Relaxed structures: Fddd TiSi2(111) on F-43m GaAs(110)

4 cells of TiSi2(111) on 4 of GaAs(110), with [1-21] along [1-1-1]; the film is strained by +4.1% and −3.6% in the plane and +0.1% along its normal. The learned potential PET-MAD placed the film on the substrate, for up to three pairs of terminations. DFT then relaxed up to 6 Å on each side of the interface, with the rest of the substrate held and the rest of the film rigid, and the same atoms of each slab alone.

The interface (48 As, 48 Ga, 64 Si and 32 Ti atoms), relaxed in r2SCAN+rVV10:
192
Lattice="7.9899 5.6497 0 -7.9899 5.6497 0 0 0 51.2" pbc="T T F"
As -0.008 1.229 6.789
As -4.003 6.878 6.789
As -0.008 6.878 6.789
As 3.987 6.878 6.789
Ga -2.005 2.421 7.458
Ga 1.99 2.421 7.458
Ga -2.005 8.071 7.458
Ga 1.99 8.071 7.458
Ga -0.001 0.015 8.942
Ga -3.996 5.665 8.942
Ga -0.001 5.665 8.942
Ga 3.994 5.665 8.942
As -5.995 4.246 9.042
As -2 4.246 9.042
As 1.995 4.246 9.042
As 5.99 4.246 9.042
As -0.001 1.387 11.008
Ga -1.998 2.811 11.04
Ga 1.997 2.811 11.04
As -3.996 7.037 11.008
As -0.001 7.037 11.008
As 3.994 7.037 11.008
Ga -1.998 8.46 11.04
Ga 1.997 8.46 11.04
Ga 0 0 13.022
As -5.992 4.237 13.022
As -1.998 4.237 13.022
As 1.998 4.237 13.022
As 5.992 4.237 13.022
Ga -3.995 5.65 13.022
Ga 0 5.65 13.022
Ga 3.995 5.65 13.022
As 0 1.412 15.019
Ga -1.998 2.825 15.019
Ga 1.998 2.825 15.019
As -3.995 7.062 15.019
As 0 7.062 15.019
As 3.995 7.062 15.019
Ga -1.998 8.475 15.019
Ga 1.997 8.475 15.019
Ga 0 0 17.017
As -5.992 4.237 17.017
As -1.998 4.237 17.017
As 1.998 4.237 17.017
As 5.992 4.237 17.017
Ga -3.995 5.65 17.017
Ga 0 5.65 17.017
Ga 3.995 5.65 17.017
As 0 1.412 19.014
Ga -1.998 2.825 19.014
Ga 1.998 2.825 19.014
As -3.995 7.062 19.014
As 0 7.062 19.014
As 3.995 7.062 19.014
Ga -1.998 8.475 19.014
Ga 1.997 8.475 19.014
Ga 0 0 21.011
As -5.992 4.237 21.011
As -1.998 4.237 21.011
As 1.998 4.237 21.011
As 5.992 4.237 21.011
Ga -3.995 5.65 21.011
Ga 0 5.65 21.011
Ga 3.995 5.65 21.011
As 0 1.412 23.009
Ga -1.998 2.825 23.009
Ga 1.998 2.825 23.009
As -3.995 7.062 23.009
As 0 7.062 23.009
As 3.995 7.062 23.009
Ga -1.998 8.475 23.009
Ga 1.997 8.475 23.009
As -1.983 4.218 25.02
As 2.005 4.241 25.025
As 5.987 4.27 24.957
Ga -7.966 5.637 24.967
Ga -3.98 5.636 25.014
Ga -0.001 5.64 25.01
Ga 3.994 5.649 24.979
As 2.014 9.873 25.024
Ga -2.024 8.471 26.894
As 0.071 1.383 26.953
Ga -1.966 2.773 27.008
Ga 2.046 2.812 27.011
As -3.977 6.994 27.035
As 4.006 7.029 26.98
As -0.032 7.113 26.96
Ga 2.022 8.441 27.023
Ga 0.267 11.069 28.785
As -1.908 9.949 28.896
As -1.992 4.278 29.119
Ga 4.047 5.824 29.113
As 2.631 3.634 29.232
Ga -4.098 5.662 29.157
Ga -0.364 6.21 29.216
As 2.162 9.553 29.21
Si -2.339 2.031 30.217
Si 1.717 5.593 30.183
Si -0.039 1.472 30.428
Si -1.542 8.092 30.448
Si -4.867 6.829 31.296
Si -0.87 3.95 31.447
Ti 3.415 7.321 31.445
Ti 1.545 3.154 31.517
Ti -2.508 5.944 31.485
Si 0.935 8.223 31.488
Ti -0.543 10.229 31.454
Si 5.056 5.432 31.677
Ti -5.353 4.407 32.415
Ti -3.297 8.641 32.447
Ti 0.673 5.843 32.485
Ti -1.353 1.627 32.582
Si -3.015 3.558 32.652
Si -6.923 6.354 32.678
Si 3.01 4.908 32.81
Si -0.976 7.72 32.892
Si -3.736 6.3 33.718
Si 0.288 3.502 33.769
Si 6.322 4.891 33.797
Si 2.299 7.732 33.757
Si 2.634 2.518 33.955
Si -1.388 5.359 33.96
Si 4.603 6.78 33.978
Si 0.669 9.608 33.977
Si -0.192 1.076 34.91
Si -4.207 3.911 34.868
Si 1.792 5.308 34.941
Si -2.217 8.129 34.958
Ti -1.819 3.035 35.202
Ti 4.199 4.445 35.215
Ti -5.787 5.868 35.218
Ti 0.208 7.27 35.226
Ti 1.393 2.963 36.158
Ti -2.602 5.788 36.158
Ti 3.39 7.2 36.158
Ti -0.604 10.025 36.158
Si -0.183 4.937 36.485
Si 5.809 6.35 36.485
Si -4.178 7.762 36.485
Si 1.815 9.175 36.485
Si -3.019 3.49 37.435
Si 2.974 4.902 37.435
Si -7.014 6.315 37.435
Si -1.021 7.727 37.435
Si -0.678 2.519 37.663
Si 5.314 3.931 37.663
Si -4.673 5.344 37.663
Si 1.319 6.756 37.663
Si 2.484 2.482 38.605
Si -1.511 5.307 38.605
Si 4.481 6.72 38.605
Si 0.486 9.545 38.605
Ti 0.904 4.454 38.938
Ti 6.897 5.867 38.938
Ti -3.091 7.279 38.938
Ti 2.902 8.691 38.938
Ti -1.914 2.968 39.847
Ti 4.079 4.38 39.847
Ti -5.909 5.793 39.847
Ti 0.084 7.205 39.847
Si 0.54 2.119 40.16
Si -3.455 4.944 40.16
Si 2.538 6.356 40.16
Si -1.457 9.181 40.16
Si -0.368 4.917 41.154
Si 5.624 6.329 41.154
Si -4.363 7.741 41.154
Si 1.629 9.154 41.154
Si 1.998 3.952 41.377
Si -1.997 6.777 41.377
Si 3.996 8.189 41.377
Si 0.001 11.014 41.377
Si -0.834 2.475 42.128
Si 5.158 3.887 42.128
Si -4.829 5.299 42.128
Si 1.163 6.712 42.128
Ti 1.569 1.644 42.741
Ti -2.426 4.468 42.741
Ti 3.566 5.881 42.741
Ti -0.429 8.706 42.741
Ti 0.714 4.394 43.543
Ti 6.707 5.806 43.543
Ti -3.281 7.219 43.543
Ti 2.712 8.631 43.543
Si 3.021 3.487 43.868
Si -0.974 6.312 43.868
Si 5.018 7.724 43.868
Si 1.023 10.549 43.868
Si -0.681 2.499 44.472
Si 5.312 3.911 44.472
Si -4.676 5.324 44.472
Si 1.317 6.736 44.472

The strained slab of Fddd TiSi2(111) alone (64 Si and 32 Ti atoms), relaxed in r2SCAN+rVV10:
96
Lattice="7.9899 5.6497 0 -7.9899 5.6497 0 0 0 26.88" pbc="T T F"
Si -2.949 3.453 6.487
Si 3.043 4.865 6.487
Si -6.944 6.278 6.487
Si -0.952 7.69 6.487
Si -0.69 3.944 7.081
Si 5.302 5.356 7.081
Si -4.685 6.768 7.082
Si 1.307 8.181 7.081
Ti 1.592 3.025 7.445
Ti -2.403 5.85 7.445
Ti 3.589 7.262 7.445
Ti -0.405 10.087 7.445
Ti -1.297 1.588 8.217
Ti -5.292 4.413 8.217
Ti 0.7 5.825 8.217
Ti -3.295 8.65 8.217
Si -2.906 3.546 8.829
Si 3.087 4.959 8.829
Si -6.901 6.371 8.829
Si -0.908 7.784 8.829
Si 0.272 3.502 9.591
Si 6.264 4.914 9.591
Si -3.723 6.327 9.591
Si 2.269 7.739 9.591
Si 2.654 2.522 9.83
Si -1.341 5.347 9.83
Si 4.651 6.759 9.83
Si 0.656 9.584 9.83
Si -0.229 1.085 10.82
Si -4.224 3.91 10.82
Si 1.768 5.322 10.82
Si -2.227 8.147 10.82
Ti -1.782 3.064 11.116
Ti 4.21 4.476 11.116
Ti -5.777 5.889 11.116
Ti 0.215 7.301 11.116
Ti 1.39 2.971 12.049
Ti -2.605 5.796 12.049
Ti 3.387 7.208 12.049
Ti -0.608 10.033 12.049
Si -0.186 4.945 12.376
Si 5.806 6.357 12.376
Si -4.181 7.77 12.376
Si 1.811 9.182 12.376
Si -3.022 3.498 13.326
Si 2.971 4.91 13.326
Si -7.017 6.322 13.326
Si -1.024 7.735 13.326
Si -0.681 2.527 13.555
Si 5.311 3.939 13.555
Si -4.676 5.351 13.555
Si 1.316 6.764 13.555
Si 2.481 2.49 14.496
Si -1.514 5.315 14.496
Si 4.478 6.728 14.496
Si 0.483 9.552 14.496
Ti 0.901 4.462 14.829
Ti 6.894 5.874 14.829
Ti -3.094 7.287 14.829
Ti 2.899 8.699 14.829
Ti -1.917 2.976 15.738
Ti 4.075 4.388 15.738
Ti -5.912 5.801 15.738
Ti 0.081 7.213 15.738
Si 0.537 2.126 16.051
Si -3.458 4.951 16.051
Si 2.535 6.364 16.051
Si -1.46 9.188 16.051
Si -0.371 4.924 17.045
Si 5.621 6.337 17.045
Si -4.366 7.749 17.045
Si 1.626 9.162 17.045
Si 1.995 3.96 17.268
Si -2 6.785 17.268
Si 3.993 8.197 17.268
Si -0.003 11.022 17.268
Si -0.837 2.482 18.019
Si 5.155 3.895 18.019
Si -4.832 5.307 18.019
Si 1.16 6.72 18.019
Ti 1.566 1.651 18.632
Ti -2.429 4.476 18.632
Ti 3.563 5.889 18.632
Ti -0.432 8.714 18.632
Ti 0.711 4.402 19.434
Ti 6.704 5.814 19.434
Ti -3.284 7.227 19.434
Ti 2.709 8.639 19.434
Si 3.018 3.495 19.759
Si -0.977 6.32 19.759
Si 5.015 7.732 19.759
Si 1.02 10.557 19.759
Si -0.684 2.507 20.363
Si 5.309 3.919 20.363
Si -4.679 5.332 20.363
Si 1.314 6.744 20.363
